Relaxed crystal structures

Ti (Fm-3m), no spin, relaxed in r2SCAN:
{"group": "Fm-3m", "cell": {"a": 4.11}, "sites": [["Ti", "4a", 0, 0, 0]]}

Ti6Pb2O (P-3m1), relaxed in r2SCAN:
{"group": "P-3m1", "cell": {"a": 5.992, "c": 4.808}, "sites": [["Ti", "6i", 0.1612, 0.8388, 0.2655], ["Pb", "2d", "1/3", "2/3", 0.7626], ["O", "1a", 0, 0, 0]]}
